Relaxed point defects in SiSeS (P21/c)

Each is one defect in a periodic cell, named by the atoms that it adds and removes. Nearby atoms may have rearranged, and its site needn't be the most stable one. Unless it was free, the lattice is the bulk crystal's, which may come from another functional.

One interstitial Sc atom (S16ScSe16Si16, charge +3), relaxed in r2SCAN+rVV10:
49
Lattice="5.0347 -7.6851 5.6134 5.0347 7.6851 5.6134 -3.2261 0 11.9167" pbc="T T T"
Se 0.93 0.828 2.945
S 3.706 0.895 5.617
Se 4.112 -2.889 5.703
Se 3.055 4.782 5.66
S -0.539 -1.043 5.92
Si 5.526 -6.852 6.318
Si 3.431 4.83 7.919
Si 3.728 -2.778 8.003
S 2.95 -4.7 8.473
Se 2.563 -0.964 8.574
Se 6.024 1.072 8.572
S 2.77 2.919 8.61
S 5.471 4.771 8.552
S 5.734 -3.018 8.856
Se -0.754 0.852 8.865
Si 4.881 -5.034 9.318
Si 4.795 2.884 9.292
Si 9.153 -1.064 10.541
Si 2.833 -1.002 10.885
S 8.558 0.888 11.225
S 2.054 0.878 11.521
Se 5.136 2.958 11.535
Se 5.153 -5.022 11.566
Se 1.747 -2.887 11.559
S 4.834 -0.817 11.592
Se 1.329 4.795 11.625
S -2.081 -1.007 11.801
Si 3.893 -6.8 12.228
Si 4.063 1.082 12.229
Si 2.012 -2.845 13.825
Si 1.882 4.796 13.859
Se 7.253 -1.037 14.187
Se 0.9 -0.955 14.479
Se 4.421 1.114 14.494
S 3.894 4.801 14.468
S 1.236 -4.707 14.568
S 4.005 -3.002 14.634
S 1.195 2.916 14.571
Si 3.263 -4.94 15.163
Si 3.247 2.898 15.237
Si 7.528 -0.99 16.43
Si 1.352 -0.82 16.677
S 6.898 0.908 17.161
S 3.433 -0.462 17.257
Se 3.773 -5.218 17.447
Se 3.509 3.103 17.5
Si 2.473 1.262 18.265
Sc 3.651 -2.69 18.461
Se 5.639 -1.089 20.116

One interstitial Sc atom (S16ScSe16Si16, charge +1), loosely relaxed in r2SCAN+rVV10:
49
Lattice="5.0347 -7.6851 5.6134 5.0347 7.6851 5.6134 -3.2261 0 11.9167" pbc="T T T"
Se 1.162 0.998 2.979
Se 3.41 -2.923 5.578
S 3.614 0.818 5.559
Se 3.055 4.897 5.704
S -0.289 -0.854 5.838
Si 5.58 1.058 6.351
Si 3.691 -2.889 7.843
Si 3.367 4.862 7.967
S 3.005 -4.788 8.543
S 5.713 -2.968 8.54
Se 2.48 -1.131 8.578
Se 5.83 1.021 8.642
S 5.386 4.726 8.612
S 2.629 2.954 8.746
Se -0.677 0.874 8.791
Si 5.014 -4.855 9.25
Si 4.718 2.846 9.369
Si 9.361 -0.995 10.699
Si 2.557 -1.187 10.863
S 1.136 0.279 11.3
S 8.801 0.96 11.345
Se 5.29 -4.833 11.514
Se 1.735 -3.186 11.586
Sc 1.993 2.51 11.633
Se 4.861 2.967 11.615
Se 1.401 5.196 11.743
S 4.481 -0.829 11.774
S -1.9 -1.013 12.009
Si 4.08 -6.62 12.175
Si -2.452 0.94 12.664
Si 3.806 0.987 12.665
Si 2.024 -2.934 13.83
Si 1.952 5.018 13.988
Se 7.31 -0.951 14.213
S 1.385 2.936 14.327
S 4.065 -3.086 14.488
Se 1.028 -0.995 14.523
S 1.267 -4.774 14.625
S 3.952 4.876 14.677
Se 4.656 1.169 14.783
Si 3.312 -4.954 15.176
Si 3.343 2.912 15.345
Si 7.772 -0.848 16.428
Si 1.244 -1.039 16.81
S 7.08 1.021 17.127
Se 3.752 -4.93 17.436
S 3.212 -0.784 17.615
Se 3.345 3.014 17.619
Se 5.757 -0.954 20.359

One interstitial Sc atom (S16ScSe16Si16, charge -1), loosely relaxed in r2SCAN+rVV10:
49
Lattice="5.0347 -7.6851 5.6134 5.0347 7.6851 5.6134 -3.2261 0 11.9167" pbc="T T T"
Si 0.613 0.831 0.839
Se 0.984 0.876 3.047
Si 4.19 -1.372 4.867
Si 4.359 6.592 5.018
Se 2.395 -2.693 5.476
S 3.869 0.729 5.483
Se 3.148 4.809 5.712
S -0.387 -0.868 5.921
Si 3.648 -2.618 7.397
Si 3.429 4.82 7.965
S 3.21 -4.529 8.406
Se 2.455 -0.969 8.596
Se 5.953 1.03 8.593
S 2.722 2.92 8.641
S 5.441 4.708 8.624
S 6.433 -3.184 8.671
Se -0.637 1.011 8.81
Si 5.155 -4.74 9.202
Si 4.748 2.798 9.318
Si 2.793 -1.096 10.813
S 8.692 0.814 11.336
Se 5.272 -4.823 11.512
Se 1.788 -3.009 11.556
S 4.779 -0.89 11.61
S 1.959 0.738 11.571
Se 5.023 2.819 11.59
Se 1.567 4.877 11.678
S -1.883 -1.025 12.027
Si 4.037 -6.604 12.156
Si 3.951 0.956 12.295
Si 1.882 -2.851 13.837
Si 1.973 4.879 13.931
Se 7.307 -1.019 14.258
S 1.19 -4.78 14.549
Se 0.703 -1.072 14.454
S 4.005 4.727 14.548
Se 4.275 0.96 14.563
S 1.233 2.994 14.589
S 3.858 -2.938 14.751
Si 3.204 -4.923 15.176
Si 3.249 2.857 15.292
Si 7.658 -0.931 16.506
S 7.031 1.012 17.143
Se 3.648 -5.108 17.448
Se 3.459 3.048 17.54
S 3.991 -0.411 17.678
Sc 2.906 -2.54 18.184
Si 2.582 1.031 18.203
Se 5.963 -0.934 20.298

One interstitial Sc atom (S16ScSe16Si16, charge -3), loosely relaxed in r2SCAN+rVV10:
49
Lattice="5.0347 -7.6851 5.6134 5.0347 7.6851 5.6134 -3.2261 0 11.9167" pbc="T T T"
Si 0.83 0.895 0.944
Se 0.968 0.856 3.198
Si 4.198 -1.306 4.817
Si 4.462 6.673 5.072
Se 2.469 -2.746 5.397
S 3.865 0.775 5.491
Se 3.191 4.875 5.668
S -0.367 -0.886 5.96
Si 3.736 -2.663 7.332
Si 3.451 4.833 7.92
S 3.261 -4.533 8.381
Se 2.547 -0.987 8.521
S 6.367 -3.083 8.631
Se 5.959 1.045 8.602
S 2.76 2.932 8.609
S 5.463 4.741 8.596
Se -0.601 1.152 8.795
Si 5.213 -4.711 9.215
Si 4.781 2.835 9.3
Si 2.894 -1.083 10.746
Se 5.281 -4.793 11.515
S 2.027 0.754 11.467
S 8.833 0.83 11.509
Se 1.915 -2.956 11.55
S 4.878 -0.821 11.567
Se 5.03 2.88 11.58
Se 1.556 4.914 11.684
S -1.799 -1.027 12.083
Se -1.014 2.477 12.11
Si 4.075 -6.6 12.234
Si 3.984 0.985 12.254
Si 1.68 -2.908 13.854
Si 1.954 4.92 13.936
S 0.738 -4.748 14.029
Se 7.302 -1.046 14.261
Se 0.687 -0.972 14.423
Se 4.246 0.969 14.526
S 1.19 3.028 14.566
S 3.988 4.724 14.55
S 3.344 -3.215 15.211
Si 3.196 2.86 15.267
Si 2.525 -5.352 15.418
Si 7.707 -0.925 16.503
S 7.087 1.018 17.079
Se 3.446 3.025 17.49
S 3.972 -0.476 17.731
Sc 2.887 -2.708 17.927
Si 2.594 1.005 18.201
Se 6.029 -0.86 20.341

One interstitial Sc atom (S16ScSe16Si16, charge -2, atomic moments summing to 0.5 μB), loosely relaxed in r2SCAN+rVV10:
49
Lattice="5.0347 -7.6851 5.6134 5.0347 7.6851 5.6134 -3.2261 0 11.9167" pbc="T T T"
Si 0.747 0.841 0.907
Se 0.958 0.854 3.143
Si 4.173 -1.31 4.841
Si 4.426 6.634 5.028
Se 2.438 -2.73 5.431
S 3.857 0.774 5.499
Se 3.166 4.856 5.675
S -0.378 -0.864 5.959
Si 3.703 -2.642 7.357
Si 3.445 4.824 7.927
S 3.245 -4.527 8.392
S 6.404 -3.137 8.613
Se 2.51 -0.977 8.553
Se 5.955 1.037 8.612
S 2.744 2.928 8.618
S 5.454 4.724 8.606
Se -0.63 1.096 8.804
Si 5.195 -4.72 9.206
Si 4.765 2.82 9.313
Si 2.859 -1.079 10.775
S 8.812 0.853 11.365
Se 5.287 -4.8 11.518
S 2 0.75 11.513
Se 1.882 -2.974 11.565
S 4.842 -0.843 11.585
Se 5.026 2.861 11.591
Se 1.572 4.895 11.675
S -1.84 -1.062 12.077
Si 4.045 -6.584 12.192
Si 3.973 0.978 12.277
Si 1.742 -2.875 13.856
Si 1.975 4.898 13.927
S 0.926 -4.79 14.215
Se 7.318 -1.032 14.253
Se 0.663 -1.005 14.435
Se 4.256 0.956 14.548
S 1.215 3.014 14.576
S 4.005 4.719 14.553
S 3.512 -3.071 15.129
Si 2.822 -5.153 15.337
Si 3.226 2.855 15.282
Si 7.688 -0.924 16.5
S 7.054 1.02 17.096
Se 3.453 3.025 17.52
Se 3.894 -5.211 17.613
S 3.967 -0.457 17.717
Sc 2.875 -2.654 17.977
Si 2.582 1.012 18.217
Se 6.013 -0.893 20.306

One interstitial Sc atom (S16ScSe16Si16, atomic moments summing to 0.6 μB), loosely relaxed in r2SCAN+rVV10:
49
Lattice="5.0347 -7.6851 5.6134 5.0347 7.6851 5.6134 -3.2261 0 11.9167" pbc="T T T"
Se 1.146 1.026 2.978
Si 4.349 6.662 5.074
Se 3.433 -2.884 5.608
S 3.698 0.855 5.569
Se 3.145 4.835 5.725
S -0.238 -0.829 5.882
Si 3.697 -2.819 7.88
Si 3.49 4.828 7.993
S 3.018 -4.73 8.577
S 5.724 -2.918 8.572
Se 2.47 -1.067 8.591
Se 5.967 0.997 8.606
S 5.533 4.738 8.568
Se -0.631 0.938 8.826
S 2.832 2.93 8.885
Si 5.03 -4.81 9.269
Si 4.945 2.856 9.415
Si 2.562 -1.114 10.894
S 8.787 0.928 11.335
S 1.068 0.219 11.439
Se 5.342 -4.817 11.532
Se 1.817 -3.173 11.579
Sc 1.899 2.517 11.55
Se 5.36 2.956 11.612
S 4.518 -0.775 11.704
Se 1.454 5.202 11.725
S -1.88 -0.991 11.998
Si 4.113 -6.594 12.199
Si 3.948 1.195 12.39
Si -2.467 0.951 12.654
Si 2.036 -2.898 13.816
Si 2.023 4.984 13.966
Se 7.396 -0.991 14.214
S 1.434 2.928 14.279
S 4.061 -3.034 14.537
Se 1.018 -0.983 14.544
S 1.269 -4.747 14.598
Se 4.665 1.14 14.625
S 4.018 4.863 14.677
Si 3.304 -4.909 15.197
Si 3.411 2.872 15.277
Si 7.829 -0.844 16.435
Si 1.286 -1.018 16.82
S 7.13 1.044 17.099
Se 3.716 -4.902 17.457
S 3.276 -0.789 17.572
Se 3.477 2.979 17.56
Si 2.457 1.065 18.245
Se 5.804 -0.988 20.347

One interstitial Sc atom (S16ScSe16Si16, charge +2, atomic moments summing to 0.7 μB), relaxed in r2SCAN+rVV10:
49
Lattice="5.0347 -7.6851 5.6134 5.0347 7.6851 5.6134 -3.2261 0 11.9167" pbc="T T T"
Se 0.936 0.985 2.912
Si 4.411 -1.013 5.006
Se 3.305 -2.887 5.641
S 3.674 0.88 5.631
Se 3.33 4.804 5.612
S -0.22 -0.912 5.959
Si 5.448 -6.633 6.294
Si 5.693 1.009 6.354
Si -0.94 0.981 6.641
Si 3.632 -2.855 7.9
Si 3.636 4.865 7.89
S 2.937 -4.754 8.609
S 5.65 -2.916 8.631
Se 2.461 -1.023 8.573
Se 5.98 0.974 8.613
S 2.885 2.979 8.563
S 5.639 4.726 8.62
Se -0.638 0.963 8.921
Si 4.887 2.843 9.298
Si 4.931 -4.781 9.358
Si 9.376 -1.012 10.478
Si 2.787 -1.05 10.818
Si 2.806 6.674 10.846
S 8.537 0.86 11.159
S 2.105 0.96 11.398
Se 1.592 -2.825 11.549
Se 5.259 -4.852 11.6
S 4.764 -0.883 11.592
Se 5.195 2.888 11.58
Se 1.645 4.826 11.551
S -1.895 -0.781 11.946
Si 4.119 1.038 12.278
Sc 0.189 1.107 13.204
Si 1.982 -2.897 13.79
Si 1.954 4.887 13.799
Se 7.537 -0.977 14.196
S 1.241 -4.766 14.5
S 3.975 -2.965 14.534
Se 4.277 0.918 14.545
Se 0.791 -1.112 14.629
S 1.187 2.984 14.612
S 3.937 4.698 14.571
Si 3.261 -4.88 15.181
Si 3.271 2.809 15.307
S 7.118 0.877 17.161
Se 3.437 -4.79 17.525
S 3.207 -0.875 17.561
Se 3.577 2.858 17.552
Se 5.881 -0.955 20.138
